Relaxed structures from a DFT study of the aqueous oxidation of the Si-Sb bond of SiH2(OH)-SbH2 (a cluster model of antimony-doped silicon) by H2O2; 3 further explicit waters

They can include metastable forms and fragments. Learned potentials proposed many of the starting structures.

The reactants' complex (13 H, 6 O, 1 Sb and 1 Si atoms, singlet), relaxed in B3LYP-D4 in a continuum of water:
21
pbc="F F F"
O -1.727 0.442 -0.516
Si -1.315 2.048 -0.323
Sb 0.755 2.223 1.241
O 0.836 -0.268 -2.477
O -0.236 -1.154 -2.092
O 0.593 -2.491 0.217
O -1.308 -1.084 1.627
O 2.584 -0.667 -0.434
H -1.651 -0.128 0.305
H -2.482 2.807 0.202
H -0.999 2.561 -1.679
H 0.501 3.911 1.438
H -0.223 1.863 2.608
H 1.5 -0.385 -1.741
H -0.597 -1.654 1.248
H 0.652 -3.459 0.202
H 0.273 -2.222 -0.675
H -0.842 -0.549 -1.58
H -0.861 -0.52 2.278
H 2.504 0.096 0.163
H 2.044 -1.372 -0.012

The products' complex (13 H, 6 O, 1 Sb and 1 Si atoms, singlet), relaxed in B3LYP-D4 in a continuum of water:
21
pbc="F F F"
O -1.75 -0.207 0.294
Si -1.354 1.299 0.85
Sb 1.378 2.53 -0.701
O 0.256 1.573 0.739
O -0.743 -0.789 -2.104
O 1.849 -1.252 -1.405
O -0.579 -2.298 1.706
O 1.715 -0.756 1.281
H -1.433 -0.436 -0.629
H -1.76 1.305 2.272
H -2.083 2.333 0.073
H 0.293 2.107 -1.974
H 0.55 4.026 -0.481
H 1.257 0.109 1.181
H -0.938 -2.329 2.606
H 2.112 -2.174 -1.544
H 0.211 -0.968 -1.892
H -0.729 0.021 -2.637
H -1.105 -1.603 1.246
H 0.99 -1.37 1.541
H 1.862 -1.122 -0.421

An intermediate (13 H, 6 O, 1 Sb and 1 Si atoms, singlet), relaxed in B3LYP-D4 in a continuum of water:
21
pbc="F F F"
O -2.229 -0.299 0.399
Si -1.651 1.026 -0.543
Sb 0.621 2.256 -0.007
O -0.542 -0.262 -1.386
O -1.29 -1.428 -1.875
O -0.425 -1.667 1.927
O 3.401 -0.216 0.492
O 1.188 -1.483 -0.066
H -2.985 -0.065 0.957
H -2.417 2.061 0.293
H -2.362 1.25 -1.837
H 1.436 1.974 -1.495
H -0.046 3.73 -0.593
H 0.525 -0.907 -0.66
H 3.223 0.723 0.671
H -0.185 -1.118 2.691
H -1.134 -1.162 1.453
H -1.841 -1.641 -1.094
H 4.013 -0.212 -0.262
H 2.031 -0.956 0.13
H 0.669 -1.604 0.806

An intermediate (13 H, 6 O, 1 Sb and 1 Si atoms, singlet), relaxed in B3LYP-D4 in a continuum of water:
21
pbc="F F F"
O -1.6 2.044 0.348
Si -2.208 1.423 -1.053
Sb 2.566 1.254 0.079
O -1.298 0.086 -1.553
O -0.018 0.55 -2.087
O -0.676 -1.796 0.252
O -0.541 -0.01 2.062
O 1.72 -2.478 -0.27
H -0.834 2.642 0.314
H -3.506 0.815 -0.724
H -2.21 2.423 -2.133
H 3.436 -0.243 -0.043
H 2.095 0.838 1.696
H 0.403 0.244 2.008
H 0.611 0.607 -1.285
H -0.625 -1.124 1.045
H -0.949 -1.226 -0.521
H -0.998 0.739 1.622
H 2.218 -1.633 -0.225
H 2.12 -3.045 0.41
H 0.293 -2.11 0.059
